Relaxed structures from a DFT study of Mn at the coincidence interface of Ru(0001) with O-terminated α-quartz SiO2(0001)

They can include metastable forms and reference structures, such as a clean host or a free molecule. Learned potentials proposed many of the starting structures, and made any amorphous part.

A periodic cell (MnO48Ru90Si20, net moment 2.7 μB), relaxed in r2SCAN with the first 25 atoms held:
159
Lattice="9.4652 2.342 0 -6.7608 7.0261 0 0.3336 -0.0335 25.4261" pbc="T T T"
Si 2.09 1.326 21.896
Si 6.592 3.058 21.914
Si 3.557 6.033 21.892
Si -1.089 5.077 21.99
O 6.552 4.449 22.728
O 3.452 4.636 22.679
O 1.813 2.608 22.83
O -4.709 7.048 22.891
O 6.249 1.89 23.028
O -1.665 6.231 23.013
O 3.222 7.204 22.991
O -0.812 3.856 23.058
Ru -3.401 7.061 24.588
Ru -0.599 7.055 24.646
Ru 7.449 2.318 24.739
Ru -0.624 2.4 24.715
Ru 2.076 2.408 24.726
Ru 4.856 2.367 24.683
Ru -1.95 4.682 24.677
Ru 0.694 4.678 24.705
Ru 3.458 4.68 24.659
Ru 6.185 4.686 24.655
Ru 2.101 7.044 24.679
Ru -5.979 7.071 24.673
Ru 4.692 7.06 24.674
Ru 1.764 0.831 1.29
Ru -2.318 3.176 1.303
Ru 0.402 3.175 1.326
Ru 3.116 3.177 1.306
Ru 5.807 3.199 1.313
Ru 8.521 3.174 1.296
Ru -3.661 5.537 1.265
Ru -0.962 5.54 1.286
Ru 1.753 5.517 1.281
Ru 4.462 5.524 1.28
Ru -2.3 7.857 1.279
Ru 0.4 7.862 1.326
Ru 3.087 7.87 1.312
Ru -0.956 2.399 3.445
Ru 1.764 2.398 3.433
Ru 4.455 2.398 3.431
Ru -2.316 4.744 3.422
Ru 0.406 4.75 3.427
Ru 3.108 4.744 3.438
Ru 5.801 4.751 3.431
Ru -6.358 7.091 3.436
Ru -3.649 7.086 3.433
Ru -0.954 7.089 3.43
Ru 1.753 7.079 3.432
Ru 4.461 7.083 3.428
Ru 7.167 2.408 3.462
Ru 1.764 0.836 5.578
Ru -2.306 3.18 5.585
Ru 0.406 3.182 5.571
Ru 3.111 3.181 5.572
Ru 5.809 3.178 5.586
Ru 8.518 3.177 5.57
Ru -3.658 5.526 5.572
Ru -0.952 5.522 5.57
Ru 1.757 5.519 5.573
Ru 4.458 5.528 5.575
Ru -2.301 7.865 5.586
Ru 0.4 7.862 5.571
Ru 3.108 7.864 5.596
Ru -0.951 2.396 7.698
Ru 1.759 2.393 7.708
Ru 4.466 2.392 7.726
Ru 7.163 2.399 7.727
Ru -2.295 4.738 7.712
Ru 0.391 4.742 7.708
Ru 3.117 4.739 7.721
Ru 5.808 4.731 7.707
Ru -6.347 7.089 7.706
Ru -3.643 7.088 7.727
Ru -0.96 7.088 7.701
Ru 1.753 7.088 7.701
Ru 4.463 7.078 7.721
Ru -2.303 3.152 9.83
Ru 0.392 3.16 9.813
Ru 8.505 3.177 9.831
Ru 1.766 5.508 9.816
Ru 0.377 7.864 9.826
Ru 3.101 7.857 9.819
Ru 1.796 0.822 9.867
Ru 5.833 3.143 9.882
Ru 3.13 3.192 9.855
Ru -3.646 5.534 9.853
Ru 4.446 5.506 9.856
Ru -0.962 5.55 9.857
Ru -2.3 7.858 9.905
Ru 1.737 2.411 11.85
Ru 0.423 4.703 11.803
Ru -6.378 7.042 11.832
Ru 1.71 7.071 11.823
Ru -0.922 2.43 11.877
Ru -2.3 4.647 11.864
Ru 3.023 4.738 11.927
Ru 5.807 4.808 11.898
Ru 4.445 7.125 11.852
Ru 4.445 2.509 11.957
Ru -3.733 6.982 12.048
Ru -0.856 7.05 12.007
Mn 7.247 2.441 12.248
O -2.252 7.944 13.387
O 8.825 2.226 13.593
O -3.061 3.647 13.563
O 1.523 4.585 13.571
O 0.472 6.976 13.646
O -4.578 5.758 13.707
O 3.836 3.28 13.793
O -0.776 2.443 13.854
Si -0.326 1.112 14.633
Si 4.461 2.069 14.643
Si -3.748 4.679 14.618
Si 1.039 5.769 14.594
O 1.225 1.281 15.07
O 5.95 2.487 15.11
O 2.251 6.403 15.44
O -2.599 5.423 15.475
O -0.015 5.132 15.625
O 4.821 6.154 15.639
O 3.647 1.521 15.914
O 8.36 3.035 15.989
Si 2.111 1.322 16.417
Si 6.88 2.596 16.439
Si -1.381 5.016 16.461
Si 3.443 6.05 16.461
O -1.56 3.521 17.039
O 3.245 4.564 17.051
O 0.076 8.173 17.129
O -4.799 6.973 17.228
O 1.684 2.531 17.404
O 6.414 3.723 17.502
O -1.36 6.039 17.706
O 3.443 7.062 17.708
Si -2.251 2.617 18.192
Si 2.375 3.779 18.167
Si -0.718 7.39 18.298
Si -5.492 6.08 18.382
O 1.244 4.722 18.843
O 4.84 1.243 18.89
O 6.103 5.818 18.977
O 2.668 9.113 19.029
O -1.125 2.108 19.237
O 3.32 3.296 19.369
O -4.357 5.812 19.509
O 0.351 7.087 19.464
Si 4.307 2.229 20.047
Si 1.155 5.818 20.04
Si -0.424 0.913 20.074
Si -3.568 4.556 20.156
O 2.622 6.2 20.573
O 0.96 1.38 20.742
O 5.529 3.034 20.707
O -2.118 4.933 20.764
O 3.537 1.371 21.172
O 8.044 2.755 21.246
O 0.359 5.32 21.348
O 5.052 6.304 21.371

A slab (O48Ru90Si20), relaxed in r2SCAN with the first 25 atoms held:
158
Lattice="9.4652 2.342 0 -6.7608 7.0261 0 0 0 37.14" pbc="T T F"
Si 2.09 1.326 15.209
Si 6.591 3.058 15.228
Si 3.557 6.033 15.206
Si -1.089 5.077 15.303
O 6.552 4.449 16.041
O 3.452 4.636 15.992
O 1.813 2.608 16.143
O -4.709 7.047 16.205
O 6.249 1.89 16.342
O -1.665 6.231 16.326
O 3.222 7.204 16.305
O -0.812 3.856 16.372
Ru -3.401 7.061 17.901
Ru -0.624 2.4 18.028
Ru 2.076 2.408 18.04
Ru 4.856 2.367 17.996
Ru -1.95 4.682 17.99
Ru 0.694 4.678 18.018
Ru 3.458 4.68 17.973
Ru 6.185 4.686 17.969
Ru 2.101 7.043 17.993
Ru -5.979 7.071 17.987
Ru -0.599 7.055 17.959
Ru 4.692 7.06 17.988
Ru 7.449 2.318 18.052
O -1.027 1.632 6.499
O 3.567 2.667 6.605
O -4.175 4.886 6.573
O 0.577 6.061 6.562
O -0.002 7.236 7.501
O -1.489 2.723 7.593
O 3.102 3.803 7.649
O -4.783 6.007 7.563
Si -0.61 1.431 8.049
Si 4.047 2.576 8.148
Si 0.9 6.049 8.146
Si -3.844 4.817 8.153
O 0.89 1.58 8.559
O 5.559 2.834 8.576
O 2.344 6.386 8.733
O -2.418 5.202 8.752
O 8.152 2.684 9
O 4.934 6.066 9.127
O 3.424 1.506 9.182
O 0.187 5.015 9.161
Si 6.696 2.54 9.677
Si 1.923 1.339 9.768
Si -1.275 4.872 9.834
Si 3.468 5.972 9.807
O -0.181 8.072 10.277
O -1.436 3.369 10.404
O 3.212 4.48 10.38
O -4.973 6.908 10.444
O 1.65 2.445 10.92
O 6.555 3.592 10.901
O -1.417 5.909 11.073
O 3.396 6.968 11.075
Si -2.202 2.539 11.563
Si 2.36 3.745 11.551
Si -0.81 7.321 11.566
Si -5.544 6.023 11.677
O 4.778 1.183 12.213
O 1.244 4.712 12.205
O 6.134 5.784 12.271
O 2.641 9.066 12.37
O -1.117 2.095 12.669
O 3.356 3.325 12.737
O 0.35 7.1 12.673
O -4.346 5.788 12.751
Si 1.144 5.863 13.341
Si -0.418 0.861 13.433
Si 4.315 2.207 13.369
Si -3.563 4.54 13.434
O 2.6 6.242 13.905
O 0.983 1.335 14.05
O 5.572 2.993 13.991
O -2.129 4.924 14.083
O 3.551 1.375 14.518
O 8.067 2.717 14.623
O 5.04 6.296 14.646
O 0.337 5.393 14.656
Ru -0.611 0.801 20.038
Ru 2.095 0.801 20.026
Ru -1.986 3.144 20.039
Ru 3.447 3.147 20.049
Ru -3.328 5.504 20.004
Ru -0.628 5.506 20.025
Ru 2.084 5.487 20.021
Ru 4.795 5.491 20.022
Ru -1.968 7.826 20.02
Ru 3.419 7.838 20.047
Ru 0.735 3.142 20.062
Ru 6.139 3.171 20.055
Ru 0.733 7.831 20.067
Ru -0.624 2.369 22.184
Ru 2.088 2.369 22.185
Ru 4.783 2.37 22.169
Ru 7.499 2.381 22.186
Ru -1.985 4.718 22.157
Ru 0.739 4.72 22.166
Ru 3.438 4.716 22.177
Ru 6.133 4.723 22.187
Ru -6.029 7.064 22.178
Ru -3.32 7.057 22.162
Ru -0.623 7.057 22.168
Ru 2.083 7.052 22.184
Ru 4.791 7.053 22.164
Ru -0.618 0.814 24.331
Ru 2.082 0.805 24.328
Ru 6.143 3.149 24.33
Ru -1.966 3.153 24.326
Ru 0.724 3.154 24.327
Ru 3.438 3.156 24.316
Ru -3.326 5.496 24.309
Ru -0.621 5.497 24.306
Ru 2.083 5.494 24.318
Ru 4.785 5.5 24.316
Ru -1.977 7.837 24.313
Ru 0.729 7.844 24.324
Ru 3.439 7.843 24.328
Ru 4.786 2.367 26.442
Ru -1.961 4.728 26.446
Ru 0.725 4.723 26.44
Ru 3.436 4.716 26.443
Ru -3.321 7.042 26.448
Ru -0.635 7.062 26.446
Ru 4.795 7.061 26.442
Ru -0.621 2.333 26.453
Ru 2.086 2.374 26.456
Ru 7.528 2.396 26.452
Ru 6.138 4.719 26.453
Ru -6.063 7.079 26.451
Ru 2.084 7.057 26.454
Ru 2.071 0.81 28.573
Ru -1.962 3.146 28.573
Ru 0.722 3.136 28.572
Ru 3.474 3.163 28.583
Ru 6.163 3.157 28.57
Ru -3.309 5.474 28.596
Ru -0.608 5.522 28.595
Ru 2.072 5.46 28.581
Ru 4.762 5.526 28.582
Ru -1.999 7.838 28.596
Ru 0.735 7.853 28.573
Ru 3.426 7.858 28.573
Ru -0.625 2.326 30.557
Ru 2.099 2.386 30.59
Ru 4.818 2.383 30.632
Ru 7.539 2.396 30.554
Ru -1.928 4.708 30.634
Ru 0.724 4.687 30.632
Ru 3.436 4.718 30.644
Ru 6.123 4.725 30.588
Ru -3.354 7.027 30.634
Ru 2.086 7.04 30.587
Ru -6.069 7.088 30.556
Ru -0.635 7.102 30.634
Ru 4.767 7.079 30.633

A slab (O48Ru90Si20), relaxed in r2SCAN with the first 25 atoms held:
158
Lattice="9.4652 2.342 0 -6.7608 7.0261 0 0 0 37.14" pbc="T T F"
Si 2.09 1.326 15.209
Si 6.591 3.058 15.228
Si 3.557 6.033 15.206
Si -1.089 5.077 15.303
O 6.552 4.449 16.041
O 3.452 4.636 15.992
O 1.813 2.608 16.143
O -4.709 7.047 16.205
O 6.249 1.89 16.342
O -1.665 6.231 16.326
O 3.222 7.204 16.305
O -0.812 3.856 16.372
Ru -3.401 7.061 17.901
Ru -0.624 2.4 18.028
Ru 2.076 2.408 18.04
Ru 4.856 2.367 17.996
Ru -1.95 4.682 17.99
Ru 0.694 4.678 18.018
Ru 3.458 4.68 17.973
Ru 6.185 4.686 17.969
Ru 2.101 7.043 17.993
Ru -5.979 7.071 17.987
Ru -0.599 7.055 17.959
Ru 4.692 7.06 17.988
Ru 7.449 2.318 18.052
O -1.028 1.63 6.495
O 3.569 2.669 6.6
O -4.17 4.883 6.567
O 0.58 6.06 6.555
O -0.005 7.232 7.495
O -1.489 2.722 7.589
O 3.101 3.804 7.644
O -4.782 6.003 7.555
Si -0.611 1.429 8.045
Si 4.046 2.578 8.145
Si -3.844 4.815 8.148
Si 0.899 6.046 8.14
O 0.89 1.578 8.553
O 5.558 2.838 8.575
O 2.342 6.388 8.731
O -2.42 5.202 8.75
O 8.15 2.684 8.996
O 4.932 6.063 9.12
O 3.422 1.507 9.177
O 0.186 5.009 9.151
Si 6.695 2.541 9.674
Si 1.922 1.338 9.764
Si -1.274 4.869 9.829
Si 3.467 5.972 9.803
O -0.184 8.072 10.273
O -1.436 3.367 10.4
O 3.209 4.481 10.376
O -4.973 6.908 10.441
O 1.649 2.445 10.915
O 6.556 3.591 10.9
O -1.412 5.907 11.068
O 3.397 6.969 11.07
Si 2.36 3.743 11.548
Si -2.2 2.538 11.562
Si -0.807 7.32 11.562
Si -5.544 6.024 11.674
O 1.244 4.708 12.207
O -1.981 8.204 12.214
O 6.136 5.784 12.269
O 2.642 9.067 12.367
O -1.115 2.095 12.668
O 3.359 3.321 12.731
O -4.346 5.786 12.749
O 0.355 7.098 12.668
Si 1.145 5.862 13.34
Si -0.417 0.861 13.432
Si 4.316 2.204 13.368
Si -3.562 4.54 13.433
O 2.601 6.241 13.904
O 0.983 1.335 14.049
O 5.572 2.992 13.991
O -2.129 4.924 14.083
O 3.551 1.376 14.517
O 8.067 2.718 14.623
O 5.04 6.296 14.645
O 0.336 5.395 14.656
Ru -0.608 0.8 20.033
Ru 2.094 0.8 20.025
Ru -1.986 3.145 20.042
Ru 3.448 3.148 20.047
Ru -3.329 5.506 20.005
Ru -0.628 5.506 20.026
Ru 2.084 5.487 20.019
Ru 4.794 5.492 20.02
Ru -1.967 7.825 20.02
Ru 3.419 7.84 20.045
Ru 0.734 3.142 20.063
Ru 6.139 3.17 20.057
Ru 0.733 7.832 20.069
Ru -0.623 2.37 22.182
Ru 2.091 2.37 22.171
Ru 4.784 2.37 22.17
Ru 7.498 2.382 22.183
Ru -1.986 4.719 22.158
Ru 0.738 4.718 22.168
Ru 3.437 4.717 22.175
Ru 6.13 4.726 22.175
Ru -6.029 7.065 22.191
Ru -3.321 7.057 22.162
Ru -0.622 7.058 22.169
Ru 2.083 7.05 22.17
Ru 4.791 7.056 22.164
Ru -0.618 0.812 24.317
Ru 2.085 0.811 24.32
Ru -1.973 3.159 24.317
Ru 0.732 3.157 24.334
Ru 3.438 3.157 24.317
Ru 6.138 3.156 24.322
Ru -3.326 5.498 24.327
Ru -0.623 5.496 24.312
Ru 2.083 5.494 24.318
Ru 4.786 5.499 24.317
Ru -1.971 7.837 24.318
Ru 0.73 7.838 24.331
Ru 3.437 7.839 24.319
Ru 6.139 4.723 26.449
Ru -3.331 7.063 26.448
Ru -0.621 7.059 26.45
Ru 2.092 7.064 26.446
Ru 4.779 7.065 26.449
Ru -0.621 2.368 26.451
Ru 2.084 2.366 26.45
Ru 4.793 2.373 26.451
Ru 7.5 2.379 26.452
Ru -1.973 4.717 26.45
Ru 0.731 4.717 26.45
Ru 3.433 4.714 26.455
Ru -6.028 7.059 26.463
Ru -0.582 0.79 28.59
Ru 2.046 0.793 28.591
Ru 3.451 3.138 28.579
Ru -1.978 3.16 28.585
Ru 0.729 3.156 28.586
Ru 6.148 3.178 28.579
Ru -3.322 5.501 28.586
Ru -0.621 5.498 28.579
Ru 2.083 5.492 28.585
Ru 4.767 5.495 28.578
Ru -1.965 7.841 28.587
Ru 0.733 7.836 28.584
Ru 3.438 7.884 28.593
Ru -0.645 2.374 30.614
Ru 2.1 2.375 30.611
Ru 4.863 2.4 30.627
Ru 7.487 2.388 30.61
Ru 3.421 4.641 30.629
Ru -1.924 4.681 30.64
Ru 0.739 4.772 30.64
Ru 6.082 4.77 30.627
Ru -0.674 7.037 30.639
Ru 2.099 7.041 30.613
Ru 4.778 7.049 30.611
Ru -3.313 7.081 30.615

A slab (MnO48Ru90Si20, net moment 1.6 μB), relaxed in r2SCAN with the first 25 atoms held:
159
Lattice="9.4652 2.342 0 -6.7608 7.0261 0 0 0 37.14" pbc="T T F"
Si 2.09 1.326 15.209
Si 6.592 3.058 15.228
Si 3.557 6.033 15.206
Si -1.089 5.077 15.303
O 6.552 4.449 16.041
O 3.452 4.636 15.992
O 1.813 2.608 16.143
O -4.709 7.048 16.205
O 6.249 1.89 16.342
O -1.665 6.231 16.326
O 3.222 7.204 16.305
O -0.812 3.856 16.372
Ru -3.401 7.061 17.901
Ru -0.624 2.4 18.028
Ru 2.076 2.408 18.04
Ru 4.856 2.367 17.996
Ru -1.95 4.682 17.99
Ru 0.694 4.678 18.018
Ru 3.458 4.68 17.973
Ru 6.185 4.686 17.969
Ru 2.101 7.044 17.993
Ru -5.979 7.071 17.987
Ru -0.599 7.055 17.959
Ru 4.692 7.06 17.988
Ru 7.449 2.318 18.052
O -1.027 1.627 6.495
O 3.566 2.667 6.603
O -4.173 4.887 6.57
O 0.579 6.061 6.558
O -0.003 7.236 7.499
O -1.49 2.719 7.589
O 3.101 3.802 7.646
O -4.782 6.007 7.562
Si -0.611 1.427 8.045
Si 4.045 2.576 8.146
Si 0.9 6.048 8.143
Si -3.844 4.817 8.151
O 0.889 1.579 8.556
O 5.558 2.834 8.575
O -2.418 5.201 8.75
O 2.344 6.385 8.73
O 8.151 2.681 8.997
O 4.934 6.064 9.123
O 3.422 1.505 9.179
O 0.187 5.013 9.155
Si 6.695 2.539 9.674
Si 1.921 1.339 9.766
Si -1.274 4.87 9.831
Si 3.469 5.971 9.805
O -0.183 8.071 10.275
O -1.434 3.368 10.401
O 3.212 4.479 10.377
O -4.975 6.908 10.443
O 1.649 2.446 10.916
O 6.556 3.591 10.899
O -1.414 5.908 11.07
O 3.396 6.968 11.071
Si 2.361 3.744 11.549
Si -2.2 2.538 11.562
Si -0.809 7.32 11.564
Si -5.544 6.023 11.676
O 1.245 4.711 12.205
O -1.982 8.206 12.213
O 6.136 5.784 12.269
O 2.641 9.065 12.37
O -1.115 2.094 12.668
O 3.357 3.323 12.734
O -4.346 5.786 12.749
O 0.352 7.099 12.671
Si 1.144 5.862 13.34
Si -0.417 0.86 13.433
Si 4.315 2.205 13.369
Si -3.562 4.539 13.433
O 2.6 6.242 13.905
O 0.984 1.334 14.049
O 5.573 2.991 13.991
O -2.129 4.923 14.083
O 3.552 1.376 14.518
O 8.068 2.717 14.624
O 5.039 6.295 14.645
O 0.337 5.392 14.655
Ru -0.611 0.801 20.037
Ru 2.095 0.801 20.027
Ru -1.986 3.144 20.04
Ru 3.447 3.147 20.047
Ru -3.328 5.505 20.004
Ru -0.628 5.506 20.025
Ru 2.084 5.487 20.02
Ru 4.794 5.492 20.021
Ru -1.967 7.826 20.019
Ru 3.419 7.838 20.048
Ru 0.734 3.143 20.062
Ru 6.14 3.17 20.055
Ru 0.733 7.831 20.068
Ru -0.624 2.37 22.186
Ru 2.09 2.37 22.179
Ru 4.783 2.37 22.17
Ru 7.498 2.381 22.187
Ru -1.985 4.718 22.158
Ru 0.739 4.719 22.167
Ru 3.438 4.716 22.177
Ru 6.131 4.723 22.181
Ru 2.083 7.049 22.178
Ru -6.029 7.063 22.18
Ru -3.319 7.057 22.163
Ru -0.624 7.056 22.168
Ru 4.791 7.053 22.166
Ru -0.618 0.812 24.334
Ru 2.088 0.81 24.322
Ru -1.973 3.156 24.319
Ru 0.732 3.156 24.321
Ru 3.436 3.155 24.32
Ru 6.137 3.153 24.324
Ru -3.327 5.498 24.314
Ru -0.622 5.495 24.311
Ru 2.084 5.495 24.321
Ru 4.787 5.499 24.32
Ru -1.973 7.836 24.319
Ru 0.73 7.836 24.318
Ru 3.438 7.835 24.322
Ru -0.62 2.368 26.445
Ru 7.498 2.377 26.446
Ru 0.728 4.716 26.449
Ru -6.033 7.061 26.444
Ru 2.083 2.373 26.456
Ru 4.79 2.372 26.452
Ru -1.97 4.719 26.451
Ru 3.437 4.716 26.456
Ru 6.142 4.717 26.453
Ru -3.323 7.054 26.454
Ru -0.623 7.058 26.451
Ru 2.085 7.06 26.453
Ru 4.788 7.061 26.451
Mn -0.62 0.813 28.611
Ru 2.087 0.815 28.59
Ru -1.975 3.155 28.59
Ru 0.736 3.152 28.59
Ru 3.447 3.154 28.589
Ru 6.142 3.161 28.589
Ru -3.321 5.492 28.594
Ru -0.617 5.502 28.593
Ru 2.078 5.488 28.588
Ru 4.784 5.506 28.588
Ru -1.977 7.839 28.595
Ru 0.733 7.836 28.59
Ru 3.432 7.837 28.591
Ru -0.621 2.367 30.632
Ru 2.093 2.382 30.627
Ru 4.797 2.379 30.64
Ru 7.501 2.379 30.632
Ru -1.961 4.714 30.639
Ru 0.732 4.707 30.64
Ru 3.436 4.718 30.642
Ru 6.131 4.722 30.626
Ru 2.086 7.049 30.625
Ru -6.036 7.064 30.632
Ru -3.333 7.053 30.639
Ru -0.622 7.07 30.639
Ru 4.78 7.063 30.641

A slab (MnO48Ru90Si20, net moment 3 μB), relaxed in r2SCAN with the first 25 atoms held:
159
Lattice="9.4652 2.342 0 -6.7608 7.0261 0 0 0 37.14" pbc="T T F"
Si 2.09 1.326 15.209
Si 6.592 3.058 15.228
Si 3.557 6.033 15.206
Si -1.089 5.077 15.303
O 6.552 4.449 16.041
O 3.452 4.636 15.992
O 1.813 2.608 16.143
O -4.709 7.048 16.205
O 6.249 1.89 16.342
O -1.665 6.231 16.326
O 3.222 7.204 16.305
O -0.812 3.856 16.372
Ru -3.401 7.061 17.901
Ru -0.624 2.4 18.028
Ru 2.076 2.408 18.04
Ru 4.856 2.367 17.996
Ru -1.95 4.682 17.99
Ru 0.694 4.678 18.018
Ru 3.458 4.68 17.973
Ru 6.185 4.686 17.969
Ru 2.101 7.044 17.993
Ru -5.979 7.071 17.987
Ru -0.599 7.055 17.959
Ru 4.692 7.06 17.988
Ru 7.449 2.318 18.052
O -1.026 1.633 6.491
O 3.564 2.668 6.597
O -4.17 4.881 6.567
O 0.584 6.057 6.556
O 0.008 7.236 7.492
O -1.496 2.719 7.585
O 3.093 3.8 7.642
O -4.774 6.005 7.555
Si -0.615 1.429 8.041
Si 4.04 2.575 8.142
Si -3.837 4.814 8.147
Si 0.907 6.048 8.14
O 0.882 1.581 8.559
O 5.551 2.837 8.573
O -2.41 5.2 8.742
O 2.353 6.385 8.725
O 8.144 2.677 8.985
O 4.941 6.065 9.123
O 3.418 1.501 9.171
O 0.192 5.018 9.158
Si 6.691 2.54 9.669
Si 1.919 1.338 9.764
Si -1.27 4.872 9.829
Si 3.474 5.969 9.802
O -0.186 8.073 10.272
O -1.431 3.37 10.399
O 3.216 4.477 10.373
O -4.977 6.907 10.44
O 1.654 2.445 10.916
O 6.558 3.594 10.892
O -1.418 5.91 11.067
O 3.399 6.965 11.07
Si 2.363 3.745 11.547
Si -2.197 2.538 11.558
Si -0.811 7.321 11.561
Si -5.543 6.02 11.674
O 4.778 1.183 12.211
O 1.248 4.713 12.2
O 6.14 5.783 12.268
O 2.642 9.06 12.371
O -1.113 2.089 12.662
O 3.36 3.327 12.733
O -4.343 5.785 12.746
O 0.351 7.098 12.668
Si 1.144 5.863 13.337
Si -0.417 0.857 13.431
Si 4.315 2.207 13.367
Si -3.561 4.538 13.432
O 2.598 6.242 13.906
O 0.983 1.333 14.05
O 5.572 2.992 13.991
O -2.13 4.923 14.084
O 3.55 1.376 14.515
O 8.067 2.717 14.622
O 5.038 6.294 14.642
O 0.335 5.39 14.651
Ru -0.609 0.8 20.034
Ru 2.094 0.8 20.025
Ru -1.986 3.146 20.042
Ru 3.447 3.148 20.047
Ru -3.329 5.506 20.004
Ru -0.629 5.507 20.025
Ru 2.083 5.487 20.019
Ru 4.794 5.492 20.02
Ru -1.967 7.826 20.02
Ru 3.419 7.84 20.045
Ru 0.734 3.142 20.063
Ru 6.139 3.17 20.057
Ru 0.733 7.832 20.069
Ru -0.623 2.37 22.182
Ru 2.089 2.371 22.171
Ru 4.784 2.37 22.169
Ru 7.498 2.381 22.183
Ru -1.986 4.719 22.159
Ru 0.737 4.719 22.168
Ru 3.436 4.716 22.174
Ru 6.129 4.727 22.174
Ru -6.029 7.064 22.192
Ru -3.322 7.057 22.163
Ru -0.623 7.058 22.17
Ru 2.082 7.05 22.171
Ru 4.79 7.056 22.164
Ru -0.618 0.812 24.319
Ru 2.085 0.811 24.322
Ru -1.973 3.158 24.317
Ru 0.731 3.156 24.332
Ru 3.436 3.157 24.316
Ru 6.137 3.155 24.322
Ru -3.328 5.499 24.325
Ru -0.623 5.496 24.313
Ru 2.082 5.495 24.318
Ru 4.787 5.499 24.316
Ru -1.972 7.837 24.318
Ru 0.73 7.838 24.329
Ru 3.436 7.838 24.321
Ru 2.082 2.376 26.448
Ru 6.141 4.719 26.45
Ru -3.325 7.058 26.447
Ru 2.084 7.061 26.446
Ru 4.788 7.061 26.447
Ru -0.622 2.376 26.45
Ru 4.788 2.374 26.452
Ru 7.492 2.373 26.451
Ru -1.976 4.72 26.454
Ru 0.729 4.713 26.455
Ru 3.435 4.718 26.456
Ru -6.028 7.059 26.466
Ru -0.618 7.061 26.454
Ru -0.608 0.806 28.573
Ru 2.071 0.807 28.574
Ru 0.73 3.15 28.595
Ru -1.976 3.161 28.588
Ru 3.44 3.152 28.584
Ru 6.14 3.164 28.585
Ru -3.329 5.502 28.596
Ru -0.622 5.498 28.586
Ru 2.08 5.495 28.587
Ru 4.782 5.495 28.583
Ru -1.968 7.839 28.589
Ru 0.737 7.841 28.594
Ru 3.436 7.855 28.576
Ru -0.643 2.4 30.636
Ru 2.101 2.406 30.634
Ru 4.805 2.373 30.631
Ru 7.458 2.378 30.634
Ru -1.971 4.71 30.64
Ru 0.739 4.721 30.64
Ru 3.423 4.705 30.633
Ru 6.133 4.735 30.631
Ru 2.075 7.031 30.635
Ru 4.8 7.032 30.634
Ru -3.293 7.066 30.636
Ru -0.631 7.064 30.64
Mn -6.03 7.061 30.848
